Relaxed structures: Co(0001) on PbF2(111) (fluorite structure)

The metal film is strained to fit the substrate, and the learned potential PET-MAD placed it. DFT then relaxed the substrate's upper half and the film's two nearest planes, with the rest of the film rigid.

The interface (76 Co, 42 F and 21 Pb atoms), relaxed in r2SCAN+rVV10:
139
Lattice="-10.4134 3.6073 0 -8.3307 -7.2146 0 0 0 27.1099" pbc="T T F"
F -12.498 -4.811 5.5
F -8.332 -4.811 5.5
F -14.58 -1.204 5.5
F -10.415 -1.204 5.5
F -6.25 -1.204 5.5
F -2.084 -1.204 5.5
F -8.332 2.404 5.5
Pb -10.418 -6.015 6.155
Pb -16.666 -2.408 6.155
Pb -12.5 -2.408 6.155
Pb -8.335 -2.408 6.155
Pb -4.17 -2.408 6.155
Pb -10.418 1.2 6.155
Pb -6.252 1.2 6.155
F -14.58 -3.608 7.05
F -10.415 -3.609 7.05
F -6.249 -3.608 7.05
F -12.497 -0.001 7.05
F -8.332 -0.001 7.05
F -4.167 -0.001 7.05
F -0.001 -0.001 7.05
F -10.415 -6.014 8.611
F -16.663 -2.406 8.611
F -12.498 -2.406 8.611
F -8.333 -2.406 8.611
F -4.167 -2.406 8.611
F -10.415 1.201 8.611
F -6.25 1.201 8.611
Pb -14.579 -3.607 9.525
Pb -10.413 -3.607 9.525
Pb -6.248 -3.607 9.525
Pb -12.496 0 9.525
Pb -8.331 0 9.525
Pb -4.165 0 9.525
Pb 0 0 9.525
F -12.491 -4.809 10.332
F -8.353 -4.807 10.422
F -14.58 -1.186 10.358
F -10.397 -1.187 10.423
F -6.246 -1.224 10.421
F -2.082 -1.202 10.38
F -8.348 2.393 10.373
F -6.307 -3.669 12.097
F -14.578 -3.604 12.067
F -10.438 -3.526 12.1
F -12.468 0.03 12.064
F -8.247 -0.018 12.101
F -4.15 -0.043 12.067
F -0.027 0.001 12.069
Pb -8.373 -4.815 12.938
Pb -14.62 -1.224 12.934
Pb -10.394 -1.168 12.936
Pb -6.223 -1.236 12.94
Pb -2.079 -1.203 12.888
Pb -8.291 2.385 12.923
Pb -12.498 -4.756 12.952
F -8.33 -2.404 13.579
F -6.116 1.122 13.649
F -10.529 -6.012 13.667
F -16.799 -2.481 13.651
F -4.106 -2.506 13.669
F -12.493 -2.243 13.652
F -10.352 1.298 13.674
Co -11.25 -5.643 15.732
Co -4.056 -3.312 15.733
Co -17.387 -2.914 15.725
Co -8.327 -2.401 15.686
Co -12.571 -1.509 15.726
Co -5.434 0.832 15.726
Co -9.67 1.754 15.734
Co -8.85 -4.863 15.893
Co -15.577 -4.673 15.883
Co -6.443 -4.076 15.876
Co -13.145 -3.935 15.885
Co -10.721 -3.193 15.876
Co -14.999 -2.197 15.885
Co -5.931 -1.622 15.892
Co -3.512 -0.875 15.867
Co -10.198 -0.715 15.893
Co -1.082 -0.117 15.867
Co -7.815 0.07 15.877
Co -12.053 1.007 15.866
Co -9.877 -5.94 17.729
Co -7.439 -5.208 17.736
Co -14.135 -5.009 17.728
Co -11.71 -4.259 17.736
Co -9.293 -3.452 17.725
Co -16.012 -3.28 17.728
Co -6.93 -2.711 17.725
Co -13.576 -2.517 17.729
Co -4.485 -1.973 17.729
Co -11.201 -1.763 17.736
Co -8.754 -1.035 17.725
Co -15.437 -0.793 17.736
Co -6.337 -0.228 17.735
Co -13.05 -0.082 17.679
Co -3.957 0.534 17.679
Co -10.616 0.714 17.729
Co -8.243 1.462 17.736
Co -10.053 3.173 17.678
Co -2.078 -1.197 17.754
Co -11.285 -5.627 19.749
Co -8.874 -4.867 19.749
Co -15.56 -4.678 19.749
Co -6.462 -4.108 19.749
Co -13.149 -3.918 19.749
Co -4.051 -3.349 19.749
Co -10.737 -3.159 19.749
Co -17.424 -2.969 19.749
Co -8.326 -2.399 19.749
Co -15.012 -2.209 19.749
Co -5.914 -1.64 19.749
Co -12.601 -1.45 19.749
Co -3.503 -0.88 19.749
Co -10.189 -0.691 19.749
Co -1.091 -0.121 19.749
Co -7.777 0.069 19.749
Co -5.366 0.828 19.749
Co -12.052 1.018 19.749
Co -9.641 1.778 19.749
Co -9.86 -5.943 21.753
Co -7.449 -5.184 21.753
Co -14.135 -4.994 21.753
Co -11.724 -4.235 21.753
Co -9.312 -3.475 21.753
Co -15.999 -3.285 21.753
Co -6.901 -2.716 21.753
Co -13.587 -2.526 21.753
Co -4.489 -1.956 21.753
Co -11.176 -1.766 21.753
Co -2.078 -1.197 21.753
Co -8.764 -1.007 21.753
Co -15.45 -0.817 21.753
Co -6.353 -0.247 21.753
Co -13.039 -0.058 21.753
Co -3.941 0.512 21.753
Co -10.627 0.702 21.753
Co -8.216 1.461 21.753
Co -10.079 3.17 21.753

The substrate's slab alone (42 F and 21 Pb atoms), relaxed in r2SCAN+rVV10:
63
Lattice="-10.4134 3.6073 0 -8.3307 -7.2146 0 0 0 27.1099" pbc="T T F"
F -12.498 -4.811 5.5
F -8.332 -4.811 5.5
F -14.58 -1.204 5.5
F -10.415 -1.204 5.5
F -6.25 -1.204 5.5
F -2.084 -1.204 5.5
F -8.332 2.404 5.5
Pb -10.418 -6.015 6.155
Pb -16.666 -2.408 6.155
Pb -12.5 -2.408 6.155
Pb -8.335 -2.408 6.155
Pb -4.17 -2.408 6.155
Pb -10.418 1.2 6.155
Pb -6.252 1.2 6.155
F -14.58 -3.608 7.05
F -10.415 -3.609 7.05
F -6.249 -3.608 7.05
F -12.497 -0.001 7.05
F -8.332 -0.001 7.05
F -4.167 -0.001 7.05
F -0.001 -0.001 7.05
F -10.415 -6.014 8.611
F -16.663 -2.406 8.611
F -12.498 -2.406 8.611
F -8.333 -2.406 8.611
F -4.167 -2.406 8.611
F -10.415 1.201 8.611
F -6.25 1.201 8.611
Pb -14.579 -3.607 9.525
Pb -10.413 -3.607 9.525
Pb -6.248 -3.607 9.525
Pb -12.496 0 9.525
Pb -8.331 0 9.525
Pb -4.165 0 9.525
Pb 0 0 9.525
F -12.498 -4.811 10.438
F -8.333 -4.811 10.438
F -14.581 -1.204 10.438
F -10.415 -1.204 10.438
F -6.25 -1.204 10.438
F -2.085 -1.204 10.438
F -8.333 2.403 10.438
F -14.582 -3.61 11.998
F -10.416 -3.61 11.998
F -6.251 -3.61 11.998
F -12.499 -0.003 11.998
F -8.333 -0.003 11.998
F -4.168 -0.003 11.998
F -0.003 -0.003 11.998
Pb -12.5 -4.812 12.892
Pb -8.335 -4.812 12.892
Pb -14.583 -1.204 12.892
Pb -10.417 -1.204 12.892
Pb -6.252 -1.204 12.892
Pb -2.087 -1.204 12.892
Pb -8.335 2.403 12.892
F -10.417 -6.015 13.55
F -16.665 -2.408 13.55
F -12.499 -2.408 13.55
F -8.334 -2.408 13.55
F -4.169 -2.408 13.55
F -10.417 1.199 13.55
F -6.251 1.199 13.55

The strained film alone (76 Co atoms), relaxed in r2SCAN+rVV10:
76
Lattice="-10.4134 3.6073 0 -8.3307 -7.2146 0 0 0 27.1099" pbc="T T F"
Co -11.147 -5.554 15.945
Co -8.735 -4.795 15.945
Co -15.422 -4.605 15.945
Co -6.324 -4.035 15.945
Co -13.01 -3.846 15.945
Co -3.912 -3.276 15.945
Co -10.599 -3.086 15.945
Co -17.285 -2.896 15.945
Co -8.187 -2.327 15.945
Co -14.874 -2.137 15.945
Co -5.776 -1.567 15.945
Co -12.462 -1.377 15.945
Co -3.364 -0.808 15.945
Co -10.051 -0.618 15.945
Co -0.953 -0.048 15.945
Co -7.639 0.142 15.945
Co -5.228 0.901 15.945
Co -11.914 1.091 15.945
Co -9.503 1.85 15.945
Co -9.723 -5.872 17.84
Co -7.311 -5.112 17.84
Co -13.998 -4.923 17.84
Co -11.586 -4.163 17.84
Co -9.175 -3.404 17.84
Co -15.861 -3.214 17.84
Co -6.763 -2.644 17.84
Co -13.45 -2.454 17.84
Co -4.352 -1.885 17.84
Co -11.038 -1.695 17.84
Co -1.94 -1.125 17.84
Co -8.627 -0.936 17.84
Co -15.313 -0.746 17.84
Co -6.215 -0.176 17.84
Co -12.902 0.014 17.84
Co -3.804 0.583 17.84
Co -10.49 0.773 17.84
Co -8.079 1.533 17.84
Co -9.942 3.241 17.84
Co -11.149 -5.557 19.852
Co -8.738 -4.798 19.852
Co -15.424 -4.608 19.852
Co -6.326 -4.038 19.852
Co -13.013 -3.848 19.852
Co -3.915 -3.279 19.852
Co -10.601 -3.089 19.852
Co -17.288 -2.899 19.852
Co -8.19 -2.329 19.852
Co -14.876 -2.14 19.852
Co -5.778 -1.57 19.852
Co -12.465 -1.38 19.852
Co -3.367 -0.811 19.852
Co -10.053 -0.621 19.852
Co -0.955 -0.051 19.852
Co -7.642 0.139 19.852
Co -5.23 0.898 19.852
Co -11.917 1.088 19.852
Co -9.505 1.847 19.852
Co -9.724 -5.873 21.855
Co -7.313 -5.114 21.855
Co -13.999 -4.924 21.855
Co -11.588 -4.165 21.855
Co -9.176 -3.405 21.855
Co -15.863 -3.216 21.855
Co -6.765 -2.646 21.855
Co -13.451 -2.456 21.855
Co -4.353 -1.886 21.855
Co -11.04 -1.697 21.855
Co -1.942 -1.127 21.855
Co -8.628 -0.937 21.855
Co -15.315 -0.747 21.855
Co -6.217 -0.178 21.855
Co -12.903 0.012 21.855
Co -3.805 0.582 21.855
Co -10.492 0.771 21.855
Co -8.08 1.531 21.855
Co -9.944 3.24 21.855
